Relaxed point defects in ZnAlPS (Pmn21)

Each is one defect in a periodic cell, named by the atoms that it adds and removes. Nearby atoms may have rearranged, and its site needn't be the most stable one. Unless it was free, the lattice is the bulk crystal's, which may come from another functional.

Al in place of one Zn atom (Al13P12S12Zn11, charge +1), loosely relaxed in r2SCAN+rVV10:
48
Lattice="3.8355 -7.6394 5.4196 3.8355 -7.6394 -5.4196 7.671 7.6394 0" pbc="T T T"
P 9.588 -2.858 -4.117
S 5.714 -6.701 -4.036
S 9.633 0.946 -4.042
Zn 5.735 -8.699 -2.67
Al 9.586 -4.768 -2.75
Al 5.747 -4.737 -2.739
Zn 9.594 -1.05 -2.673
Zn 5.755 -1.023 -2.688
Al 9.603 2.903 -2.738
P 3.838 -4.783 -1.401
P 7.668 -4.788 -1.412
P 11.502 -4.775 -1.401
P 7.68 2.856 -1.412
S 7.664 -8.583 -1.306
S 11.504 -8.581 -1.294
S 3.837 -0.943 -1.292
S 7.678 -0.938 -1.303
S 11.507 -0.934 -1.289
Al 7.676 -14.292 0.044
Al 7.669 -10.495 -0.021
Al 11.507 -10.515 -0.041
Zn 3.835 -6.612 0.024
Zn 7.671 -6.615 0.016
Zn 11.465 -6.617 -0.007
Al 3.847 -2.876 -0.035
Al 7.672 -2.875 -0.039
Al 11.5 -2.869 -0.033
Zn 3.869 1.025 -0.005
Zn 7.671 1.024 0.019
Al 7.676 4.74 -0.013
P 5.749 -10.484 1.307
P 9.591 -10.489 1.301
P 1.93 -2.868 1.308
P 5.755 -2.861 1.312
P 9.59 -2.85 1.311
S 5.755 -6.697 1.416
S 9.591 -6.701 1.419
S 5.752 0.938 1.417
S 9.593 0.945 1.415
Zn 5.785 -8.646 2.718
Al 5.774 -4.771 2.667
Al 9.595 -4.763 2.667
Zn 5.751 -1.025 2.727
Zn 9.551 -1.01 2.716
Al 9.571 2.863 2.673
P 3.836 -4.808 4.038
P 7.679 -4.781 4.011
S 11.509 -0.899 4.162

S in place of one P atom (Al24P23S25Zn24, charge +1), relaxed in r2SCAN+rVV10:
96
Lattice="0 7.6394 -10.8391 0 -7.6394 -10.8391 -11.5065 7.6394 0" pbc="T T T"
S -1.894 0.949 -20.245
Al -5.744 2.871 -19.011
Al -1.956 2.88 -19.033
Zn -9.57 6.602 -18.947
P -7.655 2.859 -17.662
S -0.003 -0.93 -17.568
P -3.817 2.86 -17.649
S -7.663 6.695 -17.554
Al 0.001 -2.879 -16.286
Al -7.663 4.763 -16.292
Al -3.849 4.78 -16.291
Zn 0.001 0.927 -16.174
Zn -3.854 1.009 -16.245
Zn -7.647 8.65 -16.244
P -1.92 -2.858 -14.957
P -9.585 4.784 -14.959
P -1.92 4.768 -14.959
S -1.92 0.957 -14.854
P -5.753 4.782 -14.942
S -9.582 8.595 -14.857
S -5.751 0.939 -14.84
S -5.75 8.579 -14.838
Al -9.588 2.875 -13.591
Al -5.752 2.87 -13.579
Al -1.916 2.876 -13.562
Al -9.588 10.513 -13.562
Zn -5.755 -1.024 -13.521
Zn -1.92 -1.031 -13.531
Zn -9.585 6.61 -13.533
Zn -5.758 6.616 -13.518
Zn -1.917 6.618 -13.531
P 0 -4.778 -12.254
P -7.676 2.859 -12.245
P -3.836 2.857 -12.237
P -11.505 10.499 -12.233
P -7.669 10.499 -12.236
S -7.681 -0.942 -12.134
S -3.827 -0.944 -12.128
S 0.001 -0.939 -12.137
S -7.681 6.695 -12.125
S -3.828 6.696 -12.131
S 0.001 6.689 -12.136
Zn -0.005 -6.616 -10.851
Al -3.835 -2.878 -10.873
Al 0.001 -2.874 -10.893
Al -7.669 4.759 -10.873
Al -3.838 4.765 -10.87
Al -11.505 12.406 -10.861
Al -7.668 12.407 -10.869
Zn -7.672 1.028 -10.825
Zn -3.831 1.023 -10.816
Zn -11.505 8.662 -10.815
Zn -7.672 8.664 -10.816
Zn -3.835 8.666 -10.822
P -5.746 -2.859 -9.532
P -1.9 -2.853 -9.524
P -9.604 4.786 -9.524
P -5.758 4.779 -9.531
P -1.921 4.778 -9.531
P -9.584 12.417 -9.528
S -9.613 0.948 -9.408
S -5.758 0.941 -9.428
S -1.914 0.943 -9.42
S -9.586 8.585 -9.421
S -5.746 8.58 -9.426
Al -9.549 2.879 -8.196
Al -5.76 2.87 -8.171
Al -1.925 2.874 -8.158
Al -9.581 10.513 -8.155
Zn -5.751 -1.022 -8.118
Zn -1.934 -1.009 -8.111
Zn -9.568 6.63 -8.115
Zn -5.756 6.616 -8.117
Zn -1.94 6.601 -8.11
S -11.505 2.877 -6.822
P -7.688 2.86 -6.81
P -3.849 2.859 -6.821
P -0.001 2.861 -6.825
S -3.838 -0.939 -6.713
S -11.503 6.68 -6.727
S -7.667 6.701 -6.713
S -3.843 6.694 -6.715
Al -7.654 4.78 -5.452
Al -3.841 4.764 -5.451
Zn -3.833 1.028 -5.397
Zn -0.002 1.029 -5.401
Al -11.503 4.82 -5.41
Zn -7.669 8.668 -5.398
P -9.581 4.766 -4.119
P -5.751 4.78 -4.102
S -1.915 0.938 -4.009
S -9.588 8.581 -4.011
Al -1.919 2.872 -2.751
Al -5.752 2.869 -2.738
Zn -9.591 6.622 -2.696
P -3.829 2.86 -1.403

P in place of one S atom (Al24P25S23Zn24, charge -1), relaxed in r2SCAN+rVV10:
96
Lattice="0 7.6394 -10.8391 0 -7.6394 -10.8391 -11.5065 7.6394 0" pbc="T T T"
S -1.915 0.946 -20.262
Al -5.753 2.873 -18.994
Al -1.905 2.89 -19.002
Zn -9.597 6.618 -18.957
P -7.677 2.858 -17.662
P -3.83 2.865 -17.661
S 0 -0.943 -17.55
S -7.69 6.696 -17.548
Al -0.001 -2.876 -16.296
Al -7.677 4.762 -16.289
Al -3.825 4.779 -16.291
Zn -3.828 1.03 -16.24
Zn -11.504 8.664 -16.245
Zn -7.677 8.67 -16.242
P -5.754 4.778 -14.958
P -1.916 -2.857 -14.943
P -9.592 4.78 -14.946
P -1.92 4.76 -14.939
S -5.753 8.583 -14.85
S -5.752 0.942 -14.849
S -1.913 0.939 -14.836
S -9.588 8.576 -14.834
Al -9.585 2.87 -13.575
Al -5.753 2.873 -13.589
Al -1.925 2.873 -13.573
Zn -1.919 6.616 -13.55
Al -9.582 10.513 -13.575
Zn -5.761 -1.028 -13.537
Zn -1.922 -1.025 -13.518
Zn -9.586 6.61 -13.518
Zn -5.746 6.615 -13.54
P 0 -4.773 -12.237
P -7.662 2.863 -12.241
P -3.846 2.857 -12.238
P 0 2.857 -12.239
P -7.661 10.496 -12.24
S -7.672 -0.945 -12.13
S -3.848 -0.944 -12.13
S 0 -0.942 -12.122
S -7.658 6.697 -12.131
S -3.834 6.698 -12.131
S -11.505 14.335 -12.14
Al -3.838 -2.878 -10.865
Al -7.667 4.762 -10.867
Al -3.834 4.764 -10.872
Al 0 4.766 -10.874
Al -7.671 12.401 -10.87
Zn -0.001 -6.616 -10.827
Zn -7.675 1.028 -10.821
Zn -3.84 1.027 -10.815
Al -11.505 4.765 -10.849
Zn -11.505 8.67 -10.8
Zn -7.668 8.667 -10.816
Zn -3.831 8.667 -10.819
P -5.759 -2.858 -9.525
P -1.933 -2.848 -9.535
P -9.571 4.791 -9.536
P -5.746 4.779 -9.527
P -1.918 4.777 -9.533
P -9.59 12.418 -9.532
S -9.589 0.95 -9.425
S -5.761 0.941 -9.418
S -1.935 0.949 -9.439
S -9.568 8.587 -9.438
S -5.745 8.58 -9.418
Al -9.6 2.892 -8.162
Al -5.752 2.873 -8.154
Al -1.906 2.861 -8.164
Al -9.601 10.5 -8.164
Zn -5.765 -1.025 -8.098
Zn -1.844 -1.023 -8.065
Zn -9.665 6.616 -8.066
Zn -5.743 6.612 -8.103
Zn -1.912 6.614 -8.115
P -11.505 2.852 -6.811
P -7.675 2.865 -6.823
P -3.83 2.858 -6.821
P -0.001 2.871 -6.812
S -3.86 -0.946 -6.722
P 0 -0.919 -6.719
S -7.646 6.691 -6.726
S -3.818 6.696 -6.71
Al -11.504 4.8 -5.466
Al -7.681 4.779 -5.453
Al -3.829 4.762 -5.45
Zn -3.819 1.009 -5.407
Zn -11.503 8.608 -5.443
Zn -7.684 8.646 -5.413
P -9.583 4.763 -4.098
P -5.753 4.777 -4.119
S -1.922 0.958 -3.991
S -9.575 8.602 -3.993
Al -5.752 2.873 -2.748
Al -1.92 2.869 -2.738
Zn -9.585 6.622 -2.714
P -3.842 2.862 -1.402

Zn in place of one Al atom (Al23P24S24Zn25, charge -1), relaxed in r2SCAN+rVV10:
96
Lattice="0 7.6394 -10.8391 0 -7.6394 -10.8391 -11.5065 7.6394 0" pbc="T T T"
S -1.914 0.942 -20.258
Al -5.755 2.877 -19.003
Al -1.928 2.899 -19.013
Zn -9.586 6.623 -18.953
P -7.67 2.863 -17.66
P -3.844 2.855 -17.657
S 0.001 -0.947 -17.551
S -7.669 6.693 -17.548
Al -11.504 4.764 -16.278
Al -7.676 4.764 -16.281
Al -3.838 4.764 -16.294
Zn -3.835 1.027 -16.238
Zn -11.505 8.672 -16.248
Zn -7.667 8.665 -16.24
P -1.918 4.781 -14.954
P -1.919 -2.858 -14.946
S -1.92 0.947 -14.855
P -9.586 4.785 -14.943
P -5.751 4.778 -14.947
S -9.581 8.589 -14.856
S -5.751 0.941 -14.838
S -5.752 8.58 -14.839
Al -9.612 2.866 -13.571
Al -5.757 2.872 -13.575
Al -1.913 2.871 -13.588
Al -9.593 10.512 -13.588
Zn -5.747 -1.028 -13.525
Zn -1.878 -1.017 -13.514
Zn -9.63 6.627 -13.511
Zn -5.765 6.613 -13.523
Zn -1.919 6.617 -13.534
P 0 -4.793 -12.252
S -0.001 -0.914 -12.15
P -7.673 2.865 -12.244
P -3.831 2.86 -12.244
P 0 2.868 -12.243
P -7.675 10.5 -12.245
S -7.674 -0.946 -12.132
S -3.835 -0.947 -12.135
S -7.673 6.691 -12.133
S -3.834 6.693 -12.132
S 0.001 6.683 -12.137
Zn 0 -2.911 -10.858
Zn -0.002 1 -10.852
Al -3.825 4.762 -10.869
Al 0.001 4.764 -10.875
Al -7.681 12.402 -10.87
Zn 0 -6.604 -10.843
Al -3.818 -2.874 -10.849
Zn -7.68 1.032 -10.822
Zn -3.825 1.018 -10.823
Al -7.689 4.764 -10.848
Zn -7.68 8.657 -10.827
Zn -3.825 8.67 -10.821
P -5.767 -2.861 -9.54
P -1.923 -2.862 -9.53
P -9.584 4.778 -9.528
P -5.74 4.778 -9.539
P -1.911 4.781 -9.526
P -9.594 12.42 -9.526
S -9.588 0.943 -9.419
S -5.752 0.943 -9.427
S -1.915 0.946 -9.42
S -9.591 8.584 -9.422
S -5.753 8.584 -9.428
Al -9.58 2.899 -8.173
Al -5.752 2.876 -8.164
Al -1.916 2.869 -8.162
Al -9.59 10.507 -8.162
Zn -1.931 -1.05 -8.123
Zn -5.76 -1.029 -8.116
Zn -9.577 6.59 -8.118
Zn -5.751 6.612 -8.118
Zn -1.921 6.622 -8.11
P -0.001 -4.777 -6.829
P -7.663 2.854 -6.819
P -3.836 2.863 -6.821
P 0 2.862 -6.819
S -3.852 -0.941 -6.707
S -0.001 -0.942 -6.715
S -7.654 6.699 -6.705
S -3.838 6.694 -6.71
Al 0 -2.874 -5.461
Al -7.666 4.762 -5.455
Zn -3.838 1.024 -5.403
Zn -0.004 1.018 -5.404
Al -3.83 4.765 -5.444
Zn -7.667 8.664 -5.403
P -9.587 4.781 -4.117
P -5.753 4.776 -4.109
S -1.928 0.937 -4.016
S -9.579 8.579 -4.018
Al -5.748 2.871 -2.735
Al -1.895 2.866 -2.732
Zn -9.589 6.619 -2.698
P -3.834 2.865 -1.403
